Relaxed structures: Ni3Sn with Fe on 7 of 18 Ni sites and Ga on 1 of 6 Sn sites

The cell and atoms relaxed within their starting symmetry. The learned potential PET-MAD chose the sites of any additives.

The crystal (Fe7GaNi11Sn5), relaxed in r2SCAN:
24
Lattice="6.7644 0.0044 0.0394 0.5943 6.787 -0.0437 0.6293 0.4979 6.7775" pbc="T T T"
Sn 3.318 5.146 0.491
Ni 5.723 6.275 0.459
Ni 2.046 2.86 0.582
Ni 6.464 1.679 0.688
Sn 6.68 4.165 1.588
Ni 1.329 6.365 1.657
Fe 2.888 0.791 1.767
Fe 4.228 2.947 1.922
Fe 1.07 1.929 2.791
Ni 4.534 5.364 2.79
Sn 5.435 0.651 2.862
Fe 2.291 4.108 2.872
Fe 5.655 3.192 3.907
Fe 3.297 1.97 3.964
Ni 7.008 5.335 3.988
Ga 2.546 6.51 3.971
Fe 3.754 4.328 4.855
Ni 4.946 6.553 5.026
Ni 6.777 0.871 5.122
Sn 1.243 3.191 5.232
Ni 5.966 4.485 6.14
Ni 1.606 5.62 6.097
Ni 2.303 1.008 6.251
Sn 4.747 2.129 6.256
